Relaxed point defects in Mg2B2O5 (P-1)

Each is one defect in a periodic cell, named by the atoms that it adds and removes. Nearby atoms may have rearranged, and its site needn't be the most stable one. Unless it was free, the lattice is the bulk crystal's, which may come from another functional.

Mg in place of one O atom (B24Mg25O59, charge +1, atomic moments summing to 0.5 μB), loosely relaxed in r2SCAN:
108
Lattice="-3.3863 3.8636 8.9073 -9.1029 -6.1655 -0.001 6.1764 -2.2853 8.9161" pbc="T T T"
Mg -5.337 -4.078 0.886
B -2.055 -1.11 1.506
O -8.382 -5.966 1.706
O -6.905 -3.694 2.227
O -3.822 -3.816 2.306
O -4.449 -1.538 2.682
O -1.312 -1.517 2.66
Mg -6.879 -5.437 3.031
B -3.995 -2.781 3.189
B -0.888 -2.768 3.177
B -7.1 -2.719 3.174
Mg -0.848 0.45 3.257
O -5.485 -5.718 4.428
O -2.459 0.581 4.417
O -6.885 -2.906 4.484
O -3.799 -2.871 4.512
O -0.692 -2.836 4.506
O 0.796 0.226 4.597
Mg 2.302 -1.039 4.852
B -2.275 0.488 5.746
B -5.212 -5.667 5.799
Mg 0.672 -3.016 5.841
Mg -8.463 -2.813 5.77
Mg -2.297 -2.753 5.783
Mg -5.362 -2.748 5.765
B 0.96 0.354 6.031
O -4.614 -6.894 6.21
O -4.92 -0.751 6.241
O -1.827 -0.756 6.238
O -8.479 -4.616 6.647
O -5.264 -4.584 6.606
O -2.211 -4.634 6.633
O -2.482 1.516 6.633
O 2.195 -2.092 6.767
B 1.813 -0.757 7.116
O -10.044 -2.459 7.314
O -6.894 -2.474 7.297
O -0.705 -2.472 7.289
O -3.801 -2.435 7.32
B -3.99 -7.325 7.413
B -7.31 -1.196 7.402
B -4.211 -1.152 7.418
B -1.041 -1.143 7.373
Mg -6.903 -4.343 8.012
Mg -3.785 -4.33 8.009
Mg -4.016 1.79 8.03
Mg -0.908 1.804 8.006
Mg -0.714 -4.358 8.058
O -3.823 -6.456 8.444
O -7.159 -0.33 8.441
O -4.065 -0.278 8.45
O -0.957 -0.295 8.444
O 2.122 -0.235 8.381
O -0.725 -6.453 8.461
O -8.504 -4.262 9.409
O -5.366 -4.298 9.393
O -2.276 -4.272 9.418
O 0.881 -4.255 9.375
O -5.627 1.88 9.381
O -2.496 1.91 9.425
Mg -5.43 -6.4 9.8
Mg -2.321 -6.357 9.821
Mg -5.631 -0.254 9.845
Mg -2.535 -0.255 9.796
Mg 0.61 -0.253 9.764
B -8.332 -3.403 10.438
B -5.202 -3.439 10.433
B -2.131 -3.394 10.446
B 1.034 -3.401 10.427
O -5.614 -2.149 10.546
O -2.55 -2.115 10.538
O 0.611 -2.122 10.538
O 3.702 -2.117 10.517
B -2.296 2.763 10.453
O -8.731 -2.102 10.555
O -0.984 0.005 11.139
O -3.828 -6.137 11.237
O -4.095 0.059 11.217
O 2.129 0.073 11.198
O -4.497 -3.858 11.604
O -7.638 -3.827 11.618
O -1.427 -3.777 11.635
O -1.554 2.308 11.61
B -1.108 1.016 11.998
B -7.135 -5.072 12.091
B -4.02 -5.097 12.106
Mg -7.157 -1.82 12.076
Mg -4.066 -1.815 12.08
Mg -0.935 -1.813 12.072
Mg 2.188 -1.79 12.073
O -5.654 -1.733 13.335
O 0.59 -1.699 13.333
O -0.852 0.96 13.333
O -3.791 -5.179 13.427
O -2.526 -1.674 13.355
O 2.199 1.007 13.415
Mg -5.367 -5.079 14.666
B -2.311 -1.85 14.667
B -5.448 -1.808 14.659
B 0.775 -1.81 14.655
Mg 0.69 0.984 14.705
O -1.823 -3.085 15.127
O -4.992 -3.055 15.167
O -2.497 -0.865 15.611
O 0.558 -0.793 15.563
O 2.074 1.392 16.237
B -4.278 -3.458 16.333
Mg -0.96 -0.566 16.937

Mg in place of one O atom (B24Mg25O59, charge -1, atomic moments summing to 0.5 μB), loosely relaxed in r2SCAN:
108
Lattice="-3.3863 3.8636 8.9073 -9.1029 -6.1655 -0.001 6.1764 -2.2853 8.9161" pbc="T T T"
Mg -5.287 -4.029 0.837
B -2.042 -1.098 1.515
O -8.472 -5.906 1.629
O -6.881 -3.675 2.209
O -3.78 -3.788 2.317
O -4.448 -1.532 2.69
O -1.319 -1.51 2.679
Mg -6.788 -5.476 2.837
B -3.98 -2.765 3.202
B -0.874 -2.754 3.195
B -7.117 -2.73 3.173
Mg -0.834 0.462 3.234
O -5.501 -5.731 4.387
O -2.455 0.563 4.428
O -6.9 -2.895 4.486
O -3.806 -2.848 4.531
O -0.713 -2.835 4.528
Mg 2.243 -1.077 4.512
O 0.722 0.153 4.611
B -5.297 -5.705 5.774
Mg 0.74 -3.018 5.787
Mg -8.487 -2.859 5.786
Mg -5.376 -2.756 5.778
Mg -2.29 -2.751 5.8
B -2.273 0.492 5.759
B 0.966 0.251 6.021
O -4.663 -6.9 6.231
O -4.92 -0.756 6.28
O -1.846 -0.753 6.271
O -8.456 -4.693 6.639
O -5.316 -4.601 6.576
O -2.237 -4.64 6.635
O -2.476 1.534 6.63
O 2.188 -2.263 7.007
B 1.833 -0.886 7.139
O -10.044 -2.461 7.297
O -6.905 -2.48 7.302
O -0.725 -2.476 7.293
O -3.81 -2.442 7.338
B -4.027 -7.3 7.435
B -7.306 -1.191 7.4
B -1.046 -1.143 7.402
B -4.191 -1.147 7.451
Mg -6.93 -4.374 8.017
Mg -0.718 -4.352 8.037
Mg -3.831 -4.341 8.001
Mg -0.908 1.801 8.02
Mg -3.985 1.815 8.054
O -0.733 -6.449 8.44
O -7.119 -0.296 8.406
O 2.119 -0.25 8.36
O -3.86 -6.413 8.451
O -4.014 -0.267 8.471
O -0.949 -0.299 8.472
O -5.383 -4.271 9.386
O -2.284 -4.267 9.399
O 0.894 -4.269 9.367
O -8.514 -4.232 9.366
O -5.615 1.895 9.385
O -2.478 1.934 9.443
Mg -2.353 -6.338 9.81
Mg -5.604 -0.218 9.833
Mg 0.618 -0.239 9.822
Mg -5.497 -6.359 9.862
Mg -2.46 -0.164 9.926
B -8.289 -3.358 10.392
B -5.242 -3.424 10.445
B -2.154 -3.394 10.435
B 1.033 -3.417 10.429
O -8.633 -2.015 10.432
O 0.571 -2.165 10.532
O -5.551 -2.1 10.521
O -2.546 -2.111 10.533
O 3.708 -2.111 10.526
B -2.23 2.834 10.461
O -3.844 -6.108 11.241
O 2.105 0.041 11.186
O -4.084 0.078 11.232
O -0.918 -0.076 11.255
O -7.492 -3.732 11.478
O -1.374 2.573 11.5
O -4.506 -3.834 11.603
O -1.482 -3.802 11.638
Mg -7.134 -1.838 12.038
B -4.057 -5.072 12.109
Mg -0.978 -1.87 12.084
Mg -4.078 -1.805 12.055
Mg 2.174 -1.729 12.083
B 1.474 1.018 12.123
B -0.283 0.672 12.221
O -5.654 -1.711 13.329
O -3.813 -5.166 13.43
O 0.549 -1.769 13.359
O -2.574 -1.739 13.357
O 2.097 1.025 13.431
O -0.923 0.893 13.482
Mg -5.452 -5.071 14.584
B -2.343 -1.877 14.668
B -5.465 -1.806 14.652
B 0.772 -1.817 14.681
Mg 0.664 1.033 14.751
O -1.843 -3.103 15.135
O -5.013 -3.057 15.155
O -2.528 -0.877 15.594
O 0.588 -0.786 15.571
B -4.29 -3.466 16.317
O 2.062 1.423 16.288
Mg -0.958 -0.407 16.89

Mg in place of one O atom (B24Mg25O59, charge -3, atomic moments summing to 0.6 μB), loosely relaxed in r2SCAN:
108
Lattice="-3.3863 3.8636 8.9073 -9.1029 -6.1655 -0.001 6.1764 -2.2853 8.9161" pbc="T T T"
Mg -5.255 -4.031 0.826
B -2.035 -1.11 1.501
O -8.462 -5.894 1.622
O -6.855 -3.678 2.227
O -3.773 -3.815 2.309
O -4.424 -1.548 2.681
O -1.328 -1.523 2.667
Mg -6.737 -5.497 2.818
B -3.98 -2.799 3.201
B -0.873 -2.768 3.178
B -7.102 -2.737 3.199
Mg -0.881 0.466 3.224
O -5.607 -5.813 4.442
O -2.467 0.632 4.393
O -6.911 -2.909 4.508
O -3.837 -2.905 4.526
O -0.729 -2.844 4.513
Mg 2.061 -1 4.609
O 0.461 0.082 4.648
B -2.539 0.507 5.741
Mg 0.778 -3.001 5.792
Mg -8.486 -2.898 5.823
B -5.541 -5.925 5.94
Mg -5.382 -2.827 5.862
Mg -2.309 -2.666 5.853
B 0.344 0.134 6.099
O -4.441 -6.891 6.225
O -5.201 -0.813 6.338
O -2.814 -0.741 6.274
O -8.549 -4.72 6.649
O -5.407 -4.691 6.634
O -2.189 -4.603 6.63
O -2.487 1.583 6.604
O 2.372 -2.354 7.111
B 2.19 -0.905 7.098
O -0.62 -2.346 7.15
B -3.936 -1.087 7.236
B -0.458 -0.936 7.241
O -7.005 -2.522 7.331
O -3.875 -2.507 7.318
O -10.038 -2.437 7.326
B -3.913 -7.309 7.44
B -7.272 -1.198 7.378
Mg -6.952 -4.432 7.968
Mg -3.87 -4.357 7.961
Mg -0.697 -4.261 8.004
Mg -3.963 1.785 8.036
Mg -0.908 1.797 8.013
O -7.113 -0.298 8.395
O -3.958 -0.261 8.417
O -0.83 -0.289 8.442
O 2.206 -0.275 8.384
O -3.805 -6.429 8.484
O -0.704 -6.417 8.45
O -5.38 -4.289 9.412
O 0.908 -4.261 9.355
O -8.482 -4.232 9.386
O -2.251 -4.249 9.393
O -5.597 1.887 9.371
O -2.446 1.939 9.449
Mg -5.531 -0.271 9.738
Mg -2.315 -6.319 9.82
Mg -2.411 -0.202 9.815
Mg 0.655 -0.231 9.815
Mg -5.459 -6.352 9.861
B -8.235 -3.351 10.394
B -5.223 -3.422 10.445
B -2.124 -3.392 10.438
B 1.056 -3.423 10.427
O -8.627 -2.022 10.438
O 0.595 -2.169 10.534
O -5.516 -2.1 10.512
O -2.505 -2.107 10.543
O 3.728 -2.115 10.52
B -2.233 2.836 10.475
O 2.113 0.048 11.187
O -4.058 0.076 11.205
O -3.817 -6.09 11.261
O -0.909 -0.046 11.257
O -7.442 -3.715 11.484
O -4.477 -3.818 11.61
O -1.457 -3.805 11.644
O -1.427 2.572 11.55
Mg -4.074 -1.786 12.042
B -4.035 -5.052 12.127
Mg -0.974 -1.845 12.07
Mg 2.152 -1.727 12.079
B 1.479 1.032 12.133
Mg -7.198 -1.834 12.164
B -0.294 0.739 12.221
O 0.54 -1.772 13.338
O -5.629 -1.701 13.331
O -2.566 -1.721 13.348
O -3.803 -5.127 13.448
O 2.113 1.029 13.433
O -0.938 0.957 13.486
Mg -5.445 -5.046 14.611
B -2.333 -1.876 14.661
B 0.701 -1.866 14.679
B -5.438 -1.779 14.657
Mg 0.672 1.089 14.764
O -1.838 -3.099 15.12
O -4.955 -3.023 15.156
O 0.615 -0.775 15.528
O -2.511 -0.87 15.585
B -4.259 -3.438 16.329
O 2.169 1.407 16.324
Mg -0.912 -0.402 16.867

B in place of one O atom (B25Mg24O59, charge +1), loosely relaxed in r2SCAN:
108
Lattice="-3.3863 3.8636 8.9073 -9.1029 -6.1655 -0.001 6.1764 -2.2853 8.9161" pbc="T T T"
Mg -5.35 -4.109 0.902
O -8.492 -5.949 1.467
B -2.073 -1.143 1.498
O -6.915 -3.768 2.256
O -3.836 -3.83 2.305
O -4.473 -1.551 2.69
O -1.354 -1.529 2.67
Mg -7.039 -5.58 3.041
Mg -1.05 0.517 3.083
B -7.095 -2.764 3.177
B -4.019 -2.798 3.193
B -0.896 -2.762 3.201
O -8.658 -5.384 4.219
O -2.548 0.497 4.423
O -6.875 -2.907 4.492
O -3.822 -2.903 4.516
O -0.669 -2.825 4.527
O -5.955 -6.005 4.709
B 2.177 -0.731 5.477
B 0.837 0.459 5.461
Mg -8.488 -2.861 5.722
B -2.295 0.458 5.738
Mg -5.38 -2.802 5.788
Mg -2.292 -2.77 5.757
Mg 0.732 -2.877 5.903
B -5.284 -5.877 5.95
O -4.314 -6.881 6.168
O -4.941 -0.773 6.26
O -1.829 -0.771 6.286
O -8.448 -4.821 6.525
O -5.303 -4.698 6.636
O -2.19 -4.638 6.612
O -2.448 1.505 6.606
B 2.375 -1.119 7.218
O -10.006 -2.485 7.289
O -6.952 -2.52 7.28
O -3.819 -2.476 7.306
O 2.425 -2.485 7.291
O -0.645 -2.429 7.331
B -3.81 -7.332 7.415
B -7.342 -1.221 7.397
B -4.215 -1.182 7.422
B -1.105 -1.154 7.451
Mg -6.914 -4.412 7.948
Mg -3.775 -4.364 7.991
Mg -0.684 -4.368 8.029
Mg -4.005 1.764 8.005
Mg -0.898 1.773 7.965
O 2.232 -0.309 8.33
O -3.778 -6.455 8.449
O -0.692 -6.467 8.443
O -7.161 -0.352 8.433
O -4.032 -0.313 8.451
O -0.95 -0.296 8.503
O -8.489 -4.313 9.386
O -5.378 -4.3 9.362
O 0.849 -4.277 9.399
O -2.254 -4.237 9.404
O -5.616 1.839 9.384
O -2.49 1.846 9.392
Mg 0.693 -0.293 9.718
Mg -5.388 -6.392 9.794
Mg -2.299 -6.329 9.817
Mg -5.625 -0.235 9.813
Mg -2.526 -0.186 9.901
B -8.336 -3.451 10.428
B -5.194 -3.422 10.377
B -2.077 -3.375 10.445
B 0.998 -3.414 10.438
B -2.38 2.797 10.351
O -5.621 -2.134 10.483
O 3.686 -2.138 10.503
O -8.729 -2.149 10.575
O -2.442 -2.07 10.564
O 0.587 -2.118 10.557
O -3.897 -6.072 11.182
O 2.123 0.047 11.175
O -4.118 0.056 11.239
O -4.469 -3.794 11.544
O -7.636 -3.855 11.612
O -1.398 -3.806 11.626
O -1.046 0.214 11.6
O -1.721 2.486 11.586
Mg -7.061 -1.859 11.942
B -7.17 -5.115 12.086
B -4.043 -5.043 12.072
Mg -4.054 -1.812 12.089
Mg -0.973 -1.772 12.116
Mg 2.109 -1.81 12.092
B -1.251 1.37 12.25
O -5.675 -1.753 13.314
O -3.849 -5.105 13.395
O -2.555 -1.702 13.357
O 0.542 -1.72 13.354
O 2.131 0.938 13.41
O -1.066 1.643 13.65
B -5.445 -1.823 14.641
Mg -5.397 -5.085 14.652
B -2.332 -1.847 14.669
B 0.776 -1.819 14.67
Mg 0.67 1.074 14.759
O -4.948 -3.059 15.149
O -1.863 -3.087 15.144
O -2.492 -0.827 15.578
O 0.617 -0.783 15.552
B -4.233 -3.475 16.313
O 2.202 1.376 16.258
Mg -0.953 -0.514 16.931

B in place of one O atom (B25Mg24O59, charge +3), loosely relaxed in r2SCAN:
108
Lattice="-3.3863 3.8636 8.9073 -9.1029 -6.1655 -0.001 6.1764 -2.2853 8.9161" pbc="T T T"
Mg -5.301 -4.035 0.852
B -2.063 -1.124 1.48
O -8.477 -5.919 1.584
O -6.879 -3.74 2.232
O -3.787 -3.801 2.277
O -1.321 -1.527 2.638
O -4.45 -1.525 2.689
Mg -6.822 -5.564 2.841
Mg -0.968 0.453 3.077
B -7.101 -2.772 3.184
B -4 -2.78 3.171
B -0.902 -2.773 3.173
O -2.428 0.546 4.41
O -6.926 -2.997 4.498
O -3.845 -2.91 4.498
O -0.72 -2.835 4.505
O -5.933 -6.048 4.633
O 0.805 -0.059 4.591
B 2.067 -0.788 4.952
Mg -2.326 -2.754 5.745
Mg -5.389 -2.74 5.749
B -2.264 0.485 5.743
Mg 0.661 -3 5.839
Mg -8.483 -2.777 5.766
B -5.229 -5.782 5.856
B 0.98 0.286 5.929
O -4.946 -0.74 6.241
O -4.614 -6.94 6.27
O -1.819 -0.752 6.285
O -5.304 -4.65 6.541
O -8.458 -4.813 6.609
O -2.192 -4.624 6.615
O -2.461 1.523 6.61
O 2.293 -2.409 7.155
O -10.003 -2.472 7.293
O -6.946 -2.51 7.273
O -3.831 -2.452 7.284
O -0.638 -2.415 7.32
B 2.063 -1.111 7.32
B -7.316 -1.202 7.385
B -4.221 -1.157 7.402
B -3.91 -7.336 7.466
B -1.12 -1.15 7.459
Mg -6.881 -4.325 8.048
Mg -3.752 -4.326 7.99
Mg -4.031 1.772 7.992
Mg -0.951 1.807 8.018
Mg -0.691 -4.348 8.053
O 2.17 -0.266 8.348
O -7.135 -0.336 8.412
O -4.037 -0.292 8.432
O -0.701 -6.462 8.452
O -3.793 -6.428 8.455
O -0.959 -0.284 8.507
O -8.484 -4.28 9.394
O -5.339 -4.308 9.376
O -2.25 -4.229 9.418
O 0.867 -4.237 9.393
O -5.622 1.871 9.363
O -2.537 1.9 9.373
Mg -5.367 -6.376 9.845
Mg -2.288 -6.3 9.804
Mg -5.605 -0.22 9.791
Mg 0.607 -0.227 9.842
Mg -2.557 -0.217 9.85
B -2.361 2.825 10.328
B -8.292 -3.407 10.418
B -5.142 -3.436 10.405
B 1.021 -3.381 10.441
B -2.072 -3.375 10.465
O -8.635 -2.085 10.526
O -5.538 -2.138 10.487
O 3.711 -2.115 10.501
O -2.438 -2.073 10.583
O 0.601 -2.092 10.565
O -3.816 -6.114 11.229
O -4.09 0.056 11.214
O 2.16 0.087 11.194
O -1.521 2.49 11.44
O -0.963 0.177 11.495
O -7.611 -3.81 11.605
O -4.455 -3.838 11.588
O -1.401 -3.811 11.655
Mg -6.965 -1.819 11.888
B -7.136 -5.066 12.092
B -4.003 -5.08 12.106
Mg -4.015 -1.803 12.095
Mg -0.936 -1.796 12.11
Mg 2.169 -1.789 12.097
B -1.183 1.334 12.095
O -5.666 -1.75 13.321
O 0.588 -1.66 13.339
O -3.805 -5.186 13.429
O -2.509 -1.623 13.37
O 2.142 1.008 13.422
O -1.122 1.654 13.522
B -5.434 -1.809 14.648
Mg -5.388 -5.072 14.658
B -2.311 -1.832 14.681
B 0.774 -1.783 14.659
Mg 0.681 1.067 14.745
O -1.825 -3.075 15.116
O -4.981 -3.057 15.164
O 0.572 -0.752 15.546
O -2.511 -0.852 15.621
B -4.25 -3.465 16.324
O 2.148 1.395 16.27
Mg -0.963 -0.505 16.931

B in place of one O atom (B25Mg24O59, charge +5), loosely relaxed in r2SCAN:
108
Lattice="-3.3863 3.8636 8.9073 -9.1029 -6.1655 -0.001 6.1764 -2.2853 8.9161" pbc="T T T"
Mg -5.365 -4.133 0.912
B -2.185 -1.158 1.212
O -8.504 -6.022 1.568
O -3.826 -3.812 2.209
O -6.931 -3.826 2.263
O -1.554 -1.321 2.448
O -4.425 -1.516 2.607
Mg -6.963 -5.711 2.98
B -4.065 -2.8 3.095
B -1.066 -2.582 3.06
B -7.156 -2.824 3.17
Mg -0.875 0.475 3.265
O -8.48 -5.591 4.427
O -3.99 -2.969 4.422
O -0.887 -2.56 4.393
O -2.542 0.463 4.388
O -6.975 -2.969 4.495
O -6.236 -5.835 4.95
B -7.566 -5.596 5.354
Mg 0.748 -2.996 5.408
Mg -2.494 -2.783 5.602
Mg -8.534 -2.528 5.603
Mg -5.443 -2.76 5.728
B -2.319 0.468 5.703
B -5.305 -5.764 6.006
O -4.611 -6.923 6.242
O -4.925 -0.806 6.216
O -1.914 -0.832 6.301
O -2.079 -4.525 6.607
O -2.363 1.493 6.588
O -5.228 -4.626 6.704
O -7.782 -5.425 6.756
O 0.369 -1.524 6.769
O -7.056 -2.463 7.142
B -0.822 -0.866 7.071
O -9.961 -2.45 7.207
O -3.801 -2.487 7.26
B -7.389 -1.155 7.316
B -3.892 -7.337 7.423
B -4.19 -1.197 7.38
O 2.717 -2.632 7.483
B 0.999 -0.428 7.535
Mg -4.016 1.739 7.907
Mg -3.706 -4.323 7.999
Mg -0.674 -4.559 8.071
Mg -6.774 -4.11 8.061
Mg -0.983 1.977 8.108
O -0.46 -0.081 8.173
O -7.21 -0.377 8.398
O -4.011 -0.333 8.415
O -0.715 -6.527 8.465
O -3.833 -6.449 8.459
B 2.682 -1.922 8.568
O 1.98 -0.668 8.58
O -5.634 1.727 9.234
O -8.404 -4.255 9.385
O -5.344 -4.273 9.397
O -2.233 -4.269 9.384
O 0.822 -4.277 9.354
O -2.522 1.827 9.364
Mg -5.65 -0.262 9.744
Mg -2.308 -6.41 9.827
O 3.385 -2.159 9.813
Mg -5.326 -6.205 9.922
Mg -2.672 -0.209 9.921
Mg 0.561 -0.189 10.074
B -5.16 -3.419 10.444
B -2.128 -3.419 10.445
B 0.96 -3.421 10.401
B -2.4 2.714 10.392
B -8.278 -3.435 10.478
O -5.565 -2.126 10.522
O -2.535 -2.118 10.547
O 0.515 -2.139 10.523
O -8.714 -2.153 10.644
O -3.883 -6.167 11.238
O 2.18 0.033 11.249
O -1.036 0.075 11.203
O -4.204 0.194 11.185
O -7.581 -3.851 11.643
O -4.486 -3.852 11.605
O -1.487 -3.857 11.644
O -1.703 2.329 11.574
Mg -7.014 -1.792 11.931
B -4.055 -5.107 12.107
Mg -1.034 -1.83 12.071
Mg -4.101 -1.742 12.061
B -1.184 1.121 12.084
B -7.115 -5.101 12.153
Mg 2.01 -1.834 12.181
O 0.452 -1.818 13.318
O -5.683 -1.653 13.331
O -2.607 -1.479 13.324
O -3.873 -5.207 13.422
O -0.943 1.076 13.406
O 2.155 0.953 13.464
B 0.752 -1.868 14.623
B -5.392 -1.737 14.64
B -2.374 -1.696 14.627
Mg -5.419 -5.062 14.672
Mg 0.583 1.061 14.696
O -4.938 -2.991 15.132
O -1.862 -2.933 15.058
O 0.638 -0.822 15.478
O -2.57 -0.705 15.56
O 2.251 1.415 16.24
B -4.243 -3.457 16.282
Mg -0.961 -0.68 16.813

B in place of one O atom (B25Mg24O59, charge -1), loosely relaxed in r2SCAN:
108
Lattice="-3.3863 3.8636 8.9073 -9.1029 -6.1655 -0.001 6.1764 -2.2853 8.9161" pbc="T T T"
Mg -5.361 -4.119 0.926
O -8.454 -5.993 1.538
B -2.044 -1.153 1.512
O -6.921 -3.79 2.277
O -3.816 -3.822 2.307
O -4.447 -1.545 2.662
O -1.328 -1.54 2.685
Mg -6.906 -5.647 3.144
Mg -0.971 0.503 3.098
B -7.108 -2.771 3.172
B -3.983 -2.785 3.183
B -0.862 -2.774 3.211
O -8.577 -5.347 4.234
O -5.401 -5.596 4.381
O -2.515 0.519 4.405
O -6.892 -2.825 4.492
O -3.76 -2.838 4.502
O -0.649 -2.835 4.534
B -8.239 -5.528 5.522
Mg -5.359 -2.881 5.749
Mg -8.496 -2.757 5.733
B -2.281 0.469 5.725
B -5.553 -5.84 5.781
Mg -2.259 -2.773 5.771
Mg 0.836 -2.764 5.864
B 1.927 -0.423 6.083
O -4.533 -6.929 6.193
O -4.945 -0.801 6.244
O -1.819 -0.766 6.254
O -8.54 -4.61 6.548
O -5.385 -4.666 6.645
O -2.211 -4.633 6.611
O -2.458 1.506 6.599
O -10.047 -2.454 7.309
O -6.965 -2.475 7.305
O -3.806 -2.483 7.312
O -0.667 -2.442 7.319
B -3.935 -7.331 7.375
O 2.549 -2.577 7.43
B 2.186 -1.274 7.423
B -7.341 -1.187 7.408
B -4.224 -1.199 7.411
B -1.087 -1.151 7.415
Mg -6.918 -4.404 7.946
Mg -3.846 -4.418 7.936
Mg -0.695 -4.359 8.005
Mg -4.009 1.787 7.988
Mg -0.907 1.802 7.967
O -3.817 -6.478 8.448
O -0.709 -6.439 8.444
O -7.162 -0.315 8.442
O -4.049 -0.319 8.439
O 2.153 -0.392 8.508
O -0.946 -0.291 8.458
O -8.486 -4.323 9.37
O -5.408 -4.304 9.388
O -2.289 -4.274 9.373
O 0.836 -4.299 9.391
O -5.588 1.82 9.405
O -2.486 1.846 9.389
Mg -5.408 -6.397 9.811
Mg -2.309 -6.376 9.823
Mg -5.63 -0.251 9.841
Mg -2.517 -0.213 9.844
Mg 0.596 -0.247 9.825
B -8.304 -3.441 10.395
B -5.216 -3.416 10.394
B -2.113 -3.407 10.403
B 1.004 -3.427 10.419
B -2.336 2.75 10.397
O -8.718 -2.156 10.486
O -5.609 -2.124 10.499
O -2.483 -2.105 10.516
O 0.58 -2.143 10.539
O 3.725 -2.147 10.523
O -3.897 -6.081 11.199
O 2.124 0.033 11.216
O -4.078 0.055 11.235
O -0.974 0.094 11.307
O -7.598 -3.851 11.57
O -4.477 -3.805 11.553
O -1.418 -3.823 11.578
O -1.662 2.362 11.599
B -7.153 -5.095 12.092
B -4.052 -5.048 12.085
Mg -7.215 -1.826 12.147
Mg -4.065 -1.819 12.064
Mg -0.957 -1.817 12.07
Mg 2.136 -1.822 12.078
B -1.177 1.154 12.154
O 0.559 -1.76 13.326
O -5.62 -1.724 13.308
O -2.533 -1.728 13.32
O -3.862 -5.092 13.41
O 2.157 0.983 13.413
O -0.98 1.161 13.496
B -5.446 -1.806 14.635
B -2.329 -1.804 14.643
B 0.788 -1.843 14.648
Mg -5.428 -5.059 14.683
Mg 0.618 1.11 14.72
O -4.961 -3.037 15.149
O -1.87 -3.043 15.156
O -2.5 -0.78 15.537
O 0.638 -0.806 15.525
O 2.204 1.389 16.239
B -4.269 -3.449 16.322
Mg -0.936 -0.561 16.928

B in place of one O atom (B25Mg24O59, charge -3), relaxed in r2SCAN:
108
Lattice="-3.3863 3.8636 8.9073 -9.1029 -6.1655 -0.001 6.1764 -2.2853 8.9161" pbc="T T T"
Mg -5.368 -4.122 0.96
B -2.024 -1.135 1.515
O -8.452 -6.044 1.651
O -6.907 -3.822 2.322
O -3.765 -3.794 2.299
O -4.422 -1.533 2.639
O -1.334 -1.552 2.693
Mg -0.927 0.514 3.144
B -7.098 -2.787 3.182
B -3.945 -2.759 3.172
B -0.862 -2.797 3.185
Mg -6.947 -5.907 3.627
O -5.238 -5.392 4.41
O -8.657 -5.195 4.382
O -2.523 0.557 4.391
O -0.662 -2.895 4.501
O -6.895 -2.783 4.508
O -3.721 -2.782 4.489
B -8.201 -5.496 5.663
Mg -5.339 -2.932 5.719
Mg -8.514 -2.775 5.742
Mg 0.943 -2.595 5.698
B -2.277 0.49 5.707
B -5.529 -5.826 5.764
Mg -2.223 -2.77 5.766
B 1.978 -0.527 5.891
O -4.404 -6.858 6.203
O -4.947 -0.793 6.235
O -1.804 -0.752 6.198
O -2.211 -4.624 6.597
O -8.588 -4.546 6.646
O -2.473 1.509 6.596
O -5.358 -4.655 6.683
O -6.959 -2.461 7.328
O -3.784 -2.467 7.3
O -10.082 -2.44 7.343
O -0.683 -2.442 7.274
B -3.89 -7.307 7.401
B -7.343 -1.177 7.414
B -4.226 -1.191 7.384
B -1.061 -1.142 7.352
B 2.201 -1.125 7.388
O 2.585 -2.476 7.479
Mg -6.941 -4.507 7.89
Mg -3.834 -4.423 7.944
Mg -0.667 -4.343 7.966
Mg -4.028 1.821 7.958
Mg -0.912 1.817 7.991
O -7.153 -0.282 8.432
O -4.055 -0.308 8.416
O -0.941 -0.292 8.399
O -3.788 -6.473 8.5
O -0.703 -6.426 8.457
O 2.182 -0.359 8.579
O -8.495 -4.336 9.4
O -5.398 -4.292 9.393
O -2.265 -4.291 9.364
O 0.842 -4.301 9.378
O -5.576 1.853 9.395
O -2.491 1.858 9.382
Mg -5.398 -6.385 9.829
Mg 0.611 -0.255 9.781
Mg -5.629 -0.228 9.809
Mg -2.517 -0.249 9.762
Mg -2.27 -6.414 9.885
B -8.271 -3.438 10.392
B -5.209 -3.406 10.39
B -2.101 -3.427 10.397
B 1.02 -3.425 10.398
O -8.613 -2.142 10.449
B -2.311 2.711 10.435
O -5.586 -2.106 10.489
O -2.512 -2.136 10.492
O 0.601 -2.146 10.513
O 3.758 -2.13 10.544
O -0.984 -0.002 11.07
O -3.885 -6.067 11.232
O -4.058 0.052 11.19
O 2.122 0.04 11.262
O -7.579 -3.838 11.588
O -4.486 -3.792 11.559
O -1.397 -3.828 11.566
O -1.612 2.242 11.596
Mg -4.051 -1.814 12.042
B -1.158 0.958 12.03
B -7.164 -5.084 12.128
B -4.065 -5.029 12.108
Mg -7.181 -1.799 12.1
Mg -0.951 -1.798 12.07
Mg 2.148 -1.82 12.059
O -2.542 -1.781 13.307
O 0.583 -1.808 13.303
O -5.592 -1.723 13.294
O -0.94 0.661 13.308
O -3.909 -5.045 13.435
O 2.107 1.017 13.455
B -5.441 -1.8 14.624
B -2.33 -1.791 14.634
B 0.789 -1.824 14.631
Mg 0.425 1.347 14.634
Mg -5.472 -5.037 14.714
O -4.935 -3.017 15.147
O -1.901 -3.037 15.175
O 0.628 -0.776 15.49
O -2.48 -0.731 15.485
B -4.27 -3.432 16.331
O 2.255 1.421 16.285
Mg -0.928 -0.484 16.878
